Relaxed structures from a DFT study of these cases:
- a Si dangling bond (backed by three C) near the interface of SiO2 on the polar faces of 4H-SiC (model 2)
- a Si dangling bond (backed by three C) with added H near the interface of SiO2 on the polar faces of 4H-SiC (model 2)

They can include metastable forms and reference structures, such as a clean host or a free molecule. Learned potentials proposed many of the starting structures, and made any amorphous part.

A periodic cell (C91H9O62Si119, net moment 1 μB), relaxed in r2SCAN:
281
Lattice="11.0972 0 0 -0.4268 11.089 0 -0.5752 0.4311 25.8088" pbc="T T T"
C 9.679 1.323 0.642
C 1.592 0.623 0.659
C 3.694 2.866 0.674
C 8.812 4.263 0.702
C 5.822 5.071 0.686
C 2.795 5.802 0.696
C -0.187 6.513 0.748
C 7.951 7.258 0.749
C 4.965 8.004 0.736
C 1.963 8.749 0.745
C 7.073 10.181 0.677
C 4.123 10.988 0.685
C 6.686 2.066 0.758
C 0.703 3.562 0.782
C 10.1 9.486 0.755
Si 3.267 1.139 1.326
Si 0.284 1.822 1.321
Si 8.395 2.547 1.329
Si 5.401 3.314 1.306
Si 2.409 4.07 1.348
Si 7.548 5.528 1.326
Si 4.517 6.295 1.316
Si 1.529 7.035 1.345
Si 9.648 7.766 1.343
Si 3.682 9.233 1.297
Si 0.709 9.994 1.325
Si 8.809 10.704 1.288
Si 6.255 0.358 1.351
Si 10.501 4.781 1.368
Si 6.662 8.465 1.359
C 6.247 0.356 3.239
C 3.266 1.114 3.224
C 0.27 1.822 3.208
C 8.389 2.567 3.228
C 5.401 3.329 3.212
C 2.421 4.051 3.222
C 10.494 4.789 3.237
C 7.529 5.528 3.228
C 4.541 6.279 3.206
C 1.55 7.04 3.222
C 9.649 7.766 3.226
C 6.67 8.489 3.248
C 3.686 9.252 3.211
C 0.699 9.991 3.226
C 8.79 10.711 3.203
Si 0.698 3.56 3.829
Si 2.829 5.789 3.825
Si -0.161 6.529 3.829
Si 4.956 8.004 3.849
Si 1.976 8.759 3.848
Si 10.085 9.488 3.845
Si 1.554 0.615 3.861
Si 9.663 1.34 3.851
Si 6.677 2.089 3.852
Si 3.696 2.835 3.859
Si 8.801 4.293 3.863
Si 5.816 5.049 3.85
Si 7.955 7.258 3.861
Si 7.098 10.214 3.86
Si 4.111 10.964 3.857
C 9.664 1.348 5.746
C 6.669 2.096 5.745
C 0.685 3.506 5.731
C 5.817 5.042 5.747
Si 1.122 5.29 5.733
C 2.885 5.798 5.721
C -0.195 6.565 5.724
C 4.954 8.003 5.742
C 1.973 8.745 5.748
C 10.09 9.489 5.741
C 7.101 10.225 5.746
C 4.106 10.967 5.749
C 1.554 0.614 5.759
C 3.685 2.834 5.762
C 8.809 4.298 5.758
C 7.954 7.255 5.751
Si 10.94 0.12 6.389
Si 7.955 0.869 6.37
Si 4.967 1.601 6.394
Si 1.981 2.334 6.406
Si 10.087 3.068 6.4
Si 7.097 3.818 6.394
Si 4.113 4.558 6.402
Si 9.24 6.021 6.385
Si 6.239 6.767 6.37
Si 3.245 7.509 6.379
Si 0.267 8.255 6.389
Si 8.386 8.988 6.366
Si 5.386 9.729 6.366
Si 2.401 10.469 6.392
H 1.17 5.29 7.501
C 7.958 0.884 8.258
C 4.968 1.603 8.299
C 1.977 2.341 8.312
C 10.096 3.075 8.308
C 7.098 3.822 8.302
C 4.104 4.562 8.312
C 9.262 6.012 8.274
C 6.243 6.764 8.263
C 3.229 7.497 8.268
C 0.267 8.245 8.295
C 8.385 8.989 8.253
C 5.384 9.726 8.255
C 2.399 10.469 8.295
C -0.587 11.207 8.295
C 1.131 5.29 8.588
Si 7.975 7.244 8.847
Si 7.104 10.245 8.836
Si 1.544 0.611 8.932
Si 9.659 1.351 8.929
Si 6.678 2.098 8.928
Si 3.687 2.834 8.94
Si 8.81 4.303 8.936
Si 5.816 5.053 8.936
Si 4.936 7.988 8.855
Si 1.973 8.74 8.922
Si 10.081 9.478 8.915
Si 4.114 10.958 8.909
Si 0.692 3.532 9.007
Si 2.866 5.802 9.015
Si -0.174 6.548 8.994
C 7.982 7.235 10.698
C 4.925 7.976 10.712
C 7.108 10.252 10.683
C 1.539 0.614 10.831
C 9.657 1.349 10.835
C 6.683 2.093 10.835
C 3.687 2.835 10.836
C 8.805 4.305 10.839
C 5.811 5.05 10.848
C 1.982 8.746 10.817
C 10.082 9.473 10.814
C 4.121 10.955 10.802
C 0.693 3.554 10.887
C 2.846 5.803 10.907
C -0.16 6.541 10.883
Si 6.67 8.49 11.132
Si 6.27 0.347 11.418
Si 3.259 1.097 11.438
Si 7.524 5.563 11.44
Si 3.707 9.218 11.427
Si 8.783 10.699 11.419
Si 0.256 1.841 11.508
Si 8.389 2.579 11.499
Si 5.399 3.313 11.487
Si 2.409 4.064 11.508
Si 10.505 4.803 11.491
Si 4.55 6.296 11.516
Si 1.558 7.051 11.52
Si 9.629 7.752 11.46
Si 0.7 9.968 11.452
C 6.666 8.479 12.859
C 6.298 0.316 13.329
C 3.268 1.086 13.322
C 7.507 5.595 13.342
C 3.754 9.214 13.337
C 0.703 9.966 13.349
C 8.765 10.663 13.319
C 0.24 1.856 13.429
C 8.4 2.58 13.444
C 5.404 3.289 13.411
C 2.41 4.07 13.405
C 10.496 4.818 13.377
C 1.555 7.088 13.44
C 9.601 7.748 13.388
C 4.554 6.303 13.5
Si 1.545 0.612 13.945
Si 7.774 7.43 13.88
Si 5.203 8.073 13.904
Si 10.074 9.459 13.9
Si 7.045 9.978 13.852
Si 4.162 10.951 13.868
Si 9.641 1.261 14.033
Si 6.699 2.024 14.009
Si 3.674 2.796 13.979
Si 0.678 3.604 14.03
Si 8.781 4.368 13.991
Si 5.843 5.035 13.994
Si -0.183 6.55 13.995
Si 2.05 8.835 14.047
Si 2.804 5.814 14.074
C 6.68 8.514 15.18
H 1.522 0.607 15.411
O 9.985 9.434 15.531
O 4.255 10.905 15.498
O 6.756 1.889 15.641
O 3.597 2.673 15.602
O 8.634 4.519 15.631
O 6.022 5.013 15.629
O -0.057 6.417 15.633
O 9.698 0.908 15.664
O 0.686 3.87 15.674
O 2.502 5.757 15.716
O 2.233 9.237 15.683
Si 1.007 5.364 16.295
H 6.696 8.531 16.265
Si 3.18 10.283 16.534
Si 9.594 10.629 16.521
Si 7.338 4.816 16.567
Si 3.568 2.05 17.082
O 2.93 0.537 17.188
Si 6.592 2.121 17.233
O 7.548 6.088 17.517
O 8.337 10.194 17.469
O -0.243 10.817 17.506
O 7.084 3.609 17.586
O 5.062 1.943 17.667
O 4.047 9.555 17.675
O 0.835 5.476 17.892
O 2.762 3.109 18.007
O 7.487 1.193 18.167
O 5.794 7.721 18.457
Si 7.925 11.088 18.768
O 0.734 1.848 18.881
Si 6.915 6.648 18.887
Si 4.494 8.578 18.858
Si 0.169 0.383 18.974
O 3.281 7.555 19.08
Si 1.927 2.788 19.356
O 9.727 0.467 19.478
Si 0.549 5.411 19.488
O 8.108 7.464 19.582
O 6.346 5.497 19.905
O 10.113 5.776 19.89
O -0.496 8.368 19.926
O 7.069 10.374 19.923
O 1.102 4 20.013
O 0.68 10.663 20.02
O 3.783 5.244 20.286
Si 9.508 7.23 20.313
O 4.765 9.334 20.268
O 5.32 0.801 20.362
O 2.932 2.107 20.413
O 1.416 6.449 20.366
Si 2.998 6.65 20.375
Si 5.699 10.556 20.762
Si 5.23 4.841 20.892
Si 0.201 9.441 20.935
Si 4.362 1.857 21.111
O 5.232 3.232 21.068
O 3.505 7.391 21.713
O 1.408 8.864 21.818
O 9.175 7.461 21.888
O 10.144 9.907 21.978
O 5.375 5.432 22.399
O 6.026 10.614 22.35
O 4 1.206 22.555
Si 2.71 8.421 22.653
Si 9.353 8.782 22.816
O 3.554 9.723 23.092
O 8.011 9.408 23.417
Si 6.998 10.649 23.64
Si 3.102 11.184 23.622
O 8.141 1.009 23.757
Si 5.509 4.701 23.827
O 1.484 11.062 23.847
O 7.024 4.186 23.928
O 4.586 3.368 24.016
O 2.707 4.935 24.043
O 2.44 7.635 24.034
O -0.422 1.144 24.075
O 1.894 2.496 24.109
O 10.242 8.31 24.082
O 9.368 3.377 24.191
O 0.449 6.019 24.214
O 8.959 6.015 24.192
Si 1.094 1.159 24.609
Si 9.284 1.806 24.585
Si 3.077 3.464 24.637
Si 8.388 4.583 24.671
Si 1.992 6.223 24.672
Si 10.257 6.83 24.731
O 4.148 0.557 25.049
O 5.235 5.766 25.037
O 6.239 10.392 25.047
H 6.104 2.436 25.475
H 0.125 4.011 25.497
H 7.342 7.711 25.461
H 4.429 8.437 25.45
H 1.359 9.184 25.46
H 9.553 9.888 25.472

A periodic cell (C91H9O62Si119, charge +1), relaxed in HSE06:
281
Lattice="11.0972 0 0 -0.4268 11.089 0 -0.5752 0.4311 25.8088" pbc="T T T"
C 1.592 0.631 0.687
C 9.687 1.327 0.666
C 3.692 2.878 0.711
C 8.825 4.267 0.74
C 5.827 5.078 0.698
C 2.797 5.81 0.728
C 7.08 10.184 0.667
C 4.125 10.992 0.684
C 6.691 2.073 0.777
C 0.707 3.571 0.817
C -0.18 6.516 0.781
C 7.966 7.26 0.776
C 4.97 8.004 0.76
C 1.966 8.747 0.782
C 10.106 9.483 0.784
Si 3.271 1.144 1.339
Si 0.287 1.833 1.347
Si 8.401 2.55 1.347
Si 5.407 3.322 1.32
Si 7.553 5.53 1.343
Si 4.518 6.295 1.339
Si 3.688 9.24 1.307
Si 0.713 10.001 1.341
Si 8.812 10.706 1.296
Si 6.259 0.359 1.35
Si 2.408 4.082 1.381
Si 10.512 4.789 1.406
Si 1.531 7.032 1.381
Si 9.661 7.764 1.378
Si 6.673 8.472 1.36
C 6.253 0.359 3.241
C 3.27 1.121 3.236
C 0.278 1.839 3.244
C 8.395 2.571 3.243
C 5.403 3.335 3.224
C 7.534 5.531 3.243
C 4.537 6.281 3.238
C 6.685 8.496 3.25
C 3.692 9.258 3.219
C 0.703 9.999 3.24
C 8.797 10.715 3.21
C 2.411 4.069 3.267
C 10.517 4.8 3.284
C 1.552 7.028 3.268
C 9.668 7.76 3.267
Si 4.974 8.015 3.826
Si 1.98 8.768 3.844
Si 1.561 0.622 3.87
Si 9.667 1.343 3.859
Si 6.681 2.093 3.852
Si 3.699 2.842 3.87
Si 0.702 3.565 3.882
Si 8.807 4.296 3.875
Si 5.823 5.049 3.857
Si 2.834 5.791 3.866
Si -0.152 6.53 3.885
Si 7.962 7.259 3.866
Si 10.091 9.494 3.852
Si 7.105 10.222 3.858
Si 4.117 10.973 3.856
C 9.671 1.352 5.748
C 6.672 2.099 5.745
C 4.993 8.016 5.724
C 1.987 8.762 5.746
C 10.097 9.493 5.745
C 7.109 10.232 5.744
C 4.11 10.975 5.748
C 1.556 0.622 5.764
C 3.69 2.839 5.767
C 0.705 3.568 5.774
C 8.808 4.299 5.761
C 5.819 5.043 5.75
C 2.842 5.797 5.763
C -0.142 6.527 5.772
C 7.965 7.257 5.752
Si 3.295 7.542 6.246
Si 10.943 0.125 6.391
Si 7.96 0.876 6.366
Si 4.972 1.607 6.391
Si 1.984 2.34 6.404
Si 10.089 3.072 6.397
Si 7.101 3.816 6.393
Si 4.118 4.559 6.399
Si 1.127 5.288 6.4
Si 9.248 6.019 6.379
Si 6.259 6.759 6.357
Si 0.269 8.259 6.383
Si 8.39 8.992 6.361
Si 5.397 9.749 6.352
Si 2.407 10.486 6.391
H 2.299 7.043 7.73
C 7.949 0.881 8.248
C 6.23 6.753 8.243
C 8.377 8.987 8.241
C 5.362 9.713 8.236
C 4.968 1.598 8.291
C 1.976 2.341 8.303
C 10.085 3.072 8.296
C 7.094 3.818 8.294
C 4.111 4.55 8.306
C 1.134 5.291 8.316
C 9.253 6.009 8.26
C 3.151 7.494 8.268
C 0.264 8.255 8.288
C 2.393 10.486 8.291
C -0.593 11.209 8.29
Si 7.974 7.242 8.829
Si 4.956 7.978 8.822
Si 7.097 10.243 8.82
Si 1.531 0.624 8.928
Si 9.65 1.351 8.921
Si 6.675 2.095 8.923
Si 3.685 2.817 8.935
Si 0.687 3.559 8.939
Si 8.804 4.299 8.925
Si 5.816 5.04 8.931
Si -0.161 6.525 8.935
Si 10.068 9.483 8.906
Si 4.109 10.961 8.905
Si 2.831 5.696 9.021
Si 1.926 8.808 8.958
C 7.97 7.228 10.67
C 4.886 7.962 10.661
C 7.093 10.25 10.658
C 1.528 0.616 10.818
C 9.645 1.347 10.817
C 6.674 2.09 10.821
C 3.679 2.829 10.823
C 0.686 3.569 10.83
C 8.793 4.302 10.819
C 5.799 5.044 10.829
C -0.161 6.529 10.828
C 1.964 8.753 10.818
C 10.07 9.472 10.795
C 4.111 10.951 10.786
C 2.816 5.785 10.879
Si 6.655 8.485 11.086
Si 6.26 0.344 11.403
Si 3.249 1.093 11.428
Si 7.513 5.558 11.419
Si 9.623 7.746 11.424
Si 3.693 9.22 11.411
Si 0.677 9.976 11.45
Si 8.77 10.696 11.401
Si 0.244 1.851 11.476
Si 8.379 2.577 11.485
Si 5.389 3.306 11.477
Si 2.39 4.046 11.493
Si 10.494 4.801 11.46
Si 4.532 6.282 11.488
Si 1.535 7.046 11.496
C 6.638 8.469 12.809
C 6.287 0.31 13.304
C 3.258 1.077 13.304
C 10.481 4.817 13.344
C 7.492 5.594 13.308
C 9.587 7.743 13.349
C 3.742 9.204 13.305
C 0.685 9.965 13.335
C 8.746 10.657 13.291
C 0.229 1.861 13.392
C 8.39 2.579 13.419
C 5.393 3.285 13.393
C 2.396 4.061 13.38
C 1.538 7.084 13.403
C 4.532 6.298 13.456
Si 7.756 7.426 13.83
Si 7.027 9.966 13.811
Si 4.153 10.939 13.845
Si 1.53 0.614 13.922
Si 5.188 8.064 13.864
Si 10.052 9.455 13.88
Si 9.632 1.257 14.003
Si 6.692 2.018 13.988
Si 3.664 2.787 13.965
Si 0.662 3.606 14.005
Si 8.763 4.369 13.966
Si 5.829 5.038 13.962
Si 2.782 5.808 14.043
Si -0.198 6.546 13.964
Si 2.037 8.831 14.02
C 6.669 8.501 15.121
H 1.504 0.614 15.388
O 9.952 9.431 15.506
O 4.257 10.868 15.468
O 9.707 0.904 15.625
O 6.761 1.878 15.612
O 3.588 2.658 15.583
O 0.667 3.878 15.641
O 8.599 4.531 15.6
O 6.004 5.052 15.591
O -0.071 6.418 15.595
O 2.232 9.218 15.646
O 2.481 5.758 15.676
H 6.692 8.516 16.205
Si 0.989 5.369 16.267
Si 7.307 4.833 16.54
Si 3.182 10.252 16.508
Si 9.581 10.632 16.5
O 2.925 0.507 17.141
Si 3.57 2.015 17.058
Si 6.589 2.117 17.203
O 8.318 10.222 17.443
O 7.021 3.622 17.539
O 7.523 6.083 17.511
O -0.258 10.813 17.486
O 5.066 1.88 17.623
O 4.04 9.522 17.649
O 0.82 5.48 17.86
O 2.783 3.066 18.001
O 7.519 1.24 18.146
O 5.803 7.722 18.471
Si 7.924 11.114 18.75
O 0.756 1.817 18.88
Si 6.912 6.636 18.896
Si 4.501 8.578 18.856
Si 0.167 0.363 18.962
O 3.296 7.554 19.091
Si 1.938 2.768 19.348
O 9.729 0.465 19.462
Si 0.554 5.404 19.461
O 8.114 7.432 19.589
O 6.344 5.492 19.918
O 10.123 5.754 19.886
O -0.5 8.338 19.939
O 7.057 10.412 19.9
O 1.11 3.991 19.968
O 0.661 10.629 20.007
O 3.791 5.254 20.315
O 1.423 6.438 20.338
Si 9.511 7.198 20.323
O 4.768 9.358 20.251
O 5.315 0.819 20.387
O 2.933 2.115 20.43
Si 3 6.653 20.381
Si 5.701 10.574 20.758
Si 5.234 4.847 20.917
Si 0.187 9.421 20.938
Si 4.357 1.87 21.136
O 5.226 3.242 21.105
O 3.486 7.401 21.723
O 1.391 8.863 21.835
O 9.179 7.432 21.899
O 10.129 9.883 21.979
O 6.04 10.618 22.347
O 5.387 5.438 22.425
O 3.992 1.22 22.58
Si 2.696 8.428 22.663
Si 9.342 8.759 22.818
O 3.535 9.733 23.101
O 8.001 9.389 23.416
Si 7.006 10.64 23.639
Si 3.097 11.192 23.636
O 8.156 0.994 23.781
Si 5.508 4.716 23.855
O 1.485 11.076 23.884
O 7.019 4.201 23.981
O -0.414 1.161 24.1
O 1.899 2.509 24.148
O 4.586 3.387 24.061
O 2.707 4.948 24.079
O 2.437 7.644 24.051
O 10.221 8.306 24.102
O 9.36 3.378 24.218
O 8.963 6.014 24.23
O 0.45 6.027 24.253
Si 1.097 1.174 24.634
Si 9.288 1.807 24.603
Si 3.076 3.482 24.669
Si 8.392 4.585 24.704
Si 1.992 6.238 24.696
Si 10.256 6.834 24.758
O 4.149 0.545 25.069
O 5.23 5.775 25.072
O 6.259 10.388 25.057
H 6.11 2.455 25.493
H 0.127 4.025 25.531
H 7.376 7.713 25.489
H 4.428 8.423 25.475
H 1.356 9.163 25.497
H 9.559 9.862 25.502

A periodic cell (C91H9O62Si119, charge +1), relaxed in HSE06:
281
Lattice="11.0972 0 0 -0.4268 11.089 0 -0.5752 0.4311 25.8088" pbc="T T T"
C 1.582 0.631 0.686
C 9.677 1.327 0.665
C 3.682 2.878 0.712
C 8.814 4.267 0.741
C 5.815 5.078 0.703
C 2.788 5.81 0.73
C 7.068 10.181 0.667
C 4.116 10.991 0.686
C 6.68 2.072 0.778
C 0.698 3.571 0.816
C -0.19 6.515 0.782
C 7.952 7.26 0.778
C 4.958 8.002 0.764
C 1.956 8.746 0.782
C 10.095 9.483 0.782
Si 3.262 1.143 1.339
Si 0.278 1.832 1.345
Si 8.391 2.549 1.347
Si 5.396 3.322 1.323
Si 7.542 5.53 1.345
Si 4.506 6.295 1.348
Si 3.678 9.238 1.311
Si 0.703 10 1.338
Si 8.799 10.706 1.292
Si 6.249 0.358 1.35
Si 2.398 4.083 1.384
Si 10.501 4.787 1.404
Si 1.521 7.031 1.383
Si 9.648 7.763 1.374
Si 6.659 8.47 1.368
C 6.243 0.358 3.242
C 3.261 1.12 3.236
C 0.267 1.838 3.243
C 8.385 2.57 3.242
C 5.393 3.334 3.226
C 7.522 5.53 3.244
C 4.523 6.28 3.246
C 3.682 9.257 3.221
C 0.693 9.997 3.237
C 8.781 10.716 3.205
C 2.401 4.07 3.269
C 10.505 4.797 3.282
C 1.54 7.027 3.269
C 9.652 7.76 3.264
C 6.666 8.493 3.258
Si 1.974 8.765 3.846
Si 10.075 9.498 3.833
Si 1.552 0.621 3.865
Si 9.657 1.342 3.856
Si 6.671 2.091 3.852
Si 3.689 2.842 3.869
Si 0.692 3.564 3.88
Si 8.796 4.295 3.873
Si 5.81 5.05 3.862
Si 2.822 5.793 3.88
Si -0.166 6.529 3.874
Si 7.945 7.259 3.866
Si 4.952 8.011 3.853
Si 7.091 10.218 3.859
Si 4.108 10.971 3.857
C 9.662 1.35 5.748
C 6.666 2.096 5.744
C 4.949 8.006 5.744
C 1.97 8.763 5.741
C 10.072 9.505 5.728
C 7.096 10.227 5.746
C 4.106 10.973 5.748
C 1.55 0.623 5.761
C 3.683 2.836 5.765
C 0.691 3.568 5.774
C 8.797 4.297 5.761
C 5.807 5.044 5.753
C 2.818 5.788 5.77
C -0.162 6.533 5.765
C 7.947 7.256 5.754
Si 0.248 8.282 6.296
Si 10.939 0.127 6.38
Si 7.951 0.872 6.365
Si 4.966 1.605 6.388
Si 1.978 2.343 6.399
Si 10.081 3.07 6.394
Si 7.088 3.816 6.391
Si 4.104 4.56 6.398
Si 1.115 5.291 6.396
Si 9.23 6.018 6.369
Si 6.231 6.766 6.367
Si 3.24 7.517 6.366
Si 8.375 8.989 6.353
Si 5.383 9.734 6.361
Si 2.404 10.485 6.38
H 1.027 7.398 8.075
C 7.96 0.881 8.249
C 0.311 8.232 8.24
C 8.401 8.973 8.24
C 5.39 9.726 8.246
C 4.971 1.609 8.289
C 1.976 2.342 8.299
C 10.088 3.062 8.295
C 7.084 3.816 8.293
C 4.097 4.564 8.299
C 1.108 5.296 8.313
C 9.224 5.993 8.256
C 6.232 6.761 8.254
C 3.218 7.517 8.258
C 2.415 10.502 8.282
C -0.574 11.181 8.285
Si 7.956 7.235 8.835
Si 4.937 7.989 8.84
Si 7.109 10.245 8.822
Si 1.548 0.624 8.926
Si 9.658 1.341 8.92
Si 6.677 2.094 8.921
Si 3.686 2.835 8.929
Si 0.693 3.555 8.937
Si 8.789 4.275 8.926
Si 5.804 5.049 8.926
Si 2.828 5.79 8.947
Si 2.051 8.819 8.948
Si 10.064 9.479 8.921
Si 4.135 10.972 8.902
Si -0.237 6.421 8.986
C 7.98 7.227 10.675
C 4.919 7.973 10.688
C 7.112 10.248 10.662
C 1.541 0.615 10.813
C 9.66 1.342 10.816
C 6.683 2.089 10.82
C 3.686 2.833 10.817
C 0.693 3.57 10.828
C 8.798 4.297 10.819
C 5.803 5.045 10.827
C 2.823 5.796 10.845
C -0.16 6.525 10.84
C 1.984 8.754 10.806
C 10.093 9.457 10.789
C 4.125 10.954 10.786
Si 6.667 8.486 11.102
Si 6.274 0.344 11.405
Si 3.264 1.098 11.423
Si 7.515 5.556 11.421
Si 9.623 7.741 11.436
Si 3.719 9.22 11.417
Si 0.702 9.975 11.443
Si 8.784 10.694 11.401
Si 0.259 1.85 11.474
Si 8.387 2.571 11.486
Si 5.396 3.309 11.473
Si 2.404 4.062 11.474
Si 10.498 4.786 11.469
Si 4.536 6.289 11.478
Si 1.559 7.043 11.484
C 6.664 8.474 12.823
C 6.301 0.309 13.307
C 3.271 1.079 13.3
C 10.49 4.815 13.346
C 7.503 5.594 13.31
C 3.756 9.207 13.309
C 0.7 9.964 13.327
C 8.765 10.656 13.29
C 0.243 1.862 13.39
C 8.401 2.577 13.419
C 5.404 3.285 13.391
C 2.408 4.067 13.368
C 1.55 7.086 13.394
C 9.601 7.743 13.354
C 4.543 6.3 13.453
Si 7.77 7.425 13.844
Si 7.043 9.968 13.822
Si 4.165 10.942 13.847
Si 1.544 0.614 13.917
Si 5.204 8.064 13.866
Si 10.07 9.456 13.882
Si 9.647 1.257 14.002
Si 6.701 2.019 13.988
Si 3.672 2.791 13.958
Si 0.678 3.607 14.001
Si 8.771 4.367 13.97
Si 5.837 5.038 13.961
Si 2.796 5.811 14.037
Si -0.183 6.546 13.961
Si 2.051 8.831 14.017
C 6.68 8.501 15.134
H 1.514 0.609 15.382
O 9.971 9.434 15.507
O 4.264 10.873 15.469
O 9.717 0.903 15.623
O 6.768 1.882 15.611
O 3.588 2.661 15.577
O 0.683 3.879 15.636
O 8.608 4.532 15.602
O 6.012 5.048 15.59
O -0.057 6.419 15.592
O 2.238 9.221 15.643
O 2.492 5.762 15.671
H 6.697 8.514 16.218
Si 1.003 5.37 16.264
Si 7.313 4.832 16.542
Si 3.188 10.256 16.507
Si 9.592 10.632 16.502
O 2.929 0.511 17.137
Si 3.572 2.02 17.053
Si 6.592 2.119 17.202
O 8.325 10.222 17.442
O 7.032 3.62 17.541
O 7.524 6.083 17.513
O -0.251 10.815 17.49
O 5.067 1.889 17.619
O 4.043 9.524 17.648
O 0.828 5.482 17.856
O 2.781 3.068 17.996
O 7.516 1.234 18.143
O 5.804 7.722 18.47
Si 7.925 11.112 18.748
O 0.756 1.82 18.882
Si 6.911 6.636 18.897
Si 4.502 8.579 18.855
Si 0.168 0.366 18.967
O 3.297 7.556 19.089
Si 1.94 2.771 19.346
O 9.729 0.467 19.462
Si 0.557 5.407 19.457
O 8.114 7.434 19.589
O 6.343 5.493 19.922
O 10.125 5.758 19.878
O -0.502 8.343 19.939
O 7.058 10.411 19.899
O 1.113 3.995 19.965
O 0.659 10.634 20.014
O 4.767 9.36 20.249
O 3.791 5.257 20.315
O 1.422 6.442 20.336
Si 9.511 7.2 20.321
O 5.317 0.822 20.387
O 2.936 2.118 20.426
Si 3 6.656 20.381
Si 5.701 10.575 20.757
Si 5.232 4.849 20.919
Si 0.183 9.423 20.942
Si 4.357 1.871 21.136
O 5.225 3.244 21.108
O 3.484 7.404 21.722
O 1.385 8.861 21.84
O 9.179 7.43 21.898
O 10.123 9.883 21.981
O 6.035 10.616 22.346
O 5.379 5.44 22.428
O 3.988 1.219 22.578
Si 2.692 8.428 22.666
Si 9.337 8.757 22.819
O 3.529 9.733 23.103
O 7.994 9.385 23.414
Si 6.999 10.636 23.641
Si 3.09 11.193 23.637
O 8.148 0.99 23.783
Si 5.498 4.717 23.858
O 1.478 11.078 23.881
O 7.009 4.202 23.982
O -0.423 1.162 24.099
O 1.892 2.509 24.147
O 4.577 3.387 24.062
O 2.699 4.948 24.08
O 2.433 7.643 24.052
O 10.214 8.306 24.103
O 9.35 3.377 24.217
O 8.954 6.014 24.23
O 0.443 6.027 24.254
Si 1.089 1.175 24.633
Si 9.279 1.806 24.603
Si 3.067 3.482 24.671
Si 8.382 4.585 24.704
Si 1.985 6.238 24.699
Si 10.248 6.833 24.759
O 4.141 0.545 25.07
O 5.219 5.774 25.075
O 6.249 10.382 25.057
H 6.099 2.455 25.494
H 0.119 4.025 25.531
H 7.357 7.714 25.491
H 4.416 8.42 25.479
H 1.349 9.16 25.497
H 9.548 9.862 25.5
